Relaxed structures: C2/m Ga2O3(100) on Fm-3m NiO(100)

1 cell of Ga2O3(100) on 1 of NiO(100), with [010] along [011]; the film is strained by +1.0% and −3.4% in the plane and +1.5% along its normal. The learned potential PET-MAD placed the film on the substrate, for up to three pairs of terminations. DFT then relaxed up to 6 Å on each side of the interface, with the rest of the substrate held and the rest of the film rigid, and the same atoms of each slab alone.

The interface (16 Ga, 18 Ni and 42 O atoms), relaxed in r2SCAN+rVV10:
76
Lattice="2.9364 0 0 0 5.8625 0 0 0 56" pbc="T T F"
O 1.466 1.442 7.486
Ni 2.934 2.907 7.5
O 1.465 4.373 7.486
Ni 2.934 5.839 7.498
Ni 1.465 1.441 9.597
O 2.933 2.906 9.618
Ni 1.466 4.372 9.597
O 2.934 5.838 9.615
O 1.467 1.441 11.718
Ni 2.935 2.906 11.7
O 1.467 4.372 11.718
Ni 2.935 5.838 11.699
Ni 1.468 1.44 13.809
O 0 2.906 13.809
Ni 1.468 4.371 13.809
O 0 5.837 13.809
O 1.468 1.445 15.884
Ni 0 2.911 15.884
O 1.468 4.376 15.884
Ni 0 5.842 15.884
Ni 1.468 1.45 17.958
O 0 2.916 17.958
Ni 1.468 4.382 17.958
O 0 5.847 17.958
O 1.469 4.382 20.046
O 1.469 1.45 20.054
Ni 0.001 2.914 20.051
Ni 0.001 5.849 20.051
O 0.002 0.01 22.142
Ni 1.47 1.453 22.149
O 0.002 2.896 22.143
Ni 1.47 4.385 22.127
O 1.471 4.389 24.134
Ni 0.002 2.972 24.226
Ni 0.002 5.8 24.232
O 1.471 1.453 24.368
O 0.003 0.117 26.3
O 0.003 2.792 26.286
Ga 1.471 1.457 26.39
Ga 0.003 4.382 27.24
O 1.471 1.478 28.349
O 1.471 4.36 28.318
Ga 0.003 1.455 29.436
Ga 1.471 4.473 30.25
O 0.003 5.715 30.339
O 0.003 3.052 30.417
O 1.472 1.587 32.345
O 1.471 4.258 32.253
Ga 0.004 2.829 32.433
Ga 1.471 5.844 33.24
O 0.003 5.803 34.328
O 0.006 2.967 34.369
Ga 1.475 2.928 35.458
Ga 0.006 0.081 36.265
O 1.474 1.322 36.352
O 1.475 4.514 36.444
O 0.003 5.73 38.281
O 0.004 3.059 38.373
Ga 1.472 4.301 38.461
Ga 0.003 1.453 39.268
O 1.471 1.413 40.356
O 1.475 4.439 40.398
Ga 0.007 4.4 41.486
Ga 1.474 1.552 42.293
O 0.006 2.793 42.38
O 0.007 0.123 42.473
O 1.478 1.333 44.301
O 1.478 4.569 44.371
Ga 0.009 5.798 44.519
Ga 1.477 2.95 45.212
O 0.009 2.911 46.278
O 0.007 0.031 46.472
Ga 1.475 0.019 47.583
Ga 0.005 2.942 48.173
O 1.473 4.218 48.443
O 1.473 1.671 48.464

The strained slab of C2/m Ga2O3(100) alone (16 Ga and 24 O atoms), relaxed in r2SCAN+rVV10:
40
Lattice="2.9364 0 0 0 5.8625 0 0 0 35.84" pbc="T T F"
O 0.003 2.709 6.831
O 0.003 0.161 6.854
Ga 1.471 1.438 7.112
Ga 0.003 4.36 7.711
O 1.471 4.349 8.819
O 1.471 1.467 9.005
Ga 0.003 1.43 10.071
Ga 1.471 4.445 10.773
O 0.003 5.674 10.908
O 0.003 3.049 10.981
O 1.471 4.258 12.811
O 1.472 1.587 12.903
Ga 0.004 2.828 12.991
Ga 1.471 5.843 13.797
O 0.006 2.966 14.927
O 0.003 5.802 14.886
Ga 1.475 2.927 16.016
Ga 0.006 0.08 16.823
O 1.474 1.321 16.91
O 1.475 4.513 17.002
O 0.002 5.729 18.839
O 0.004 3.058 18.931
Ga 1.472 4.3 19.019
Ga 0.003 1.452 19.826
O 1.471 1.411 20.914
O 1.474 4.438 20.956
Ga 0.006 4.399 22.044
Ga 1.474 1.551 22.851
O 0.006 2.792 22.938
O 0.006 0.122 23.03
O 1.478 1.331 24.859
O 1.478 4.568 24.929
Ga 0.009 5.797 25.077
Ga 1.477 2.949 25.77
O 0.009 2.91 26.836
O 0.007 0.03 27.03
Ga 1.475 0.018 28.141
Ga 0.005 2.941 28.73
O 1.473 1.671 29.022
O 1.473 4.217 29.001
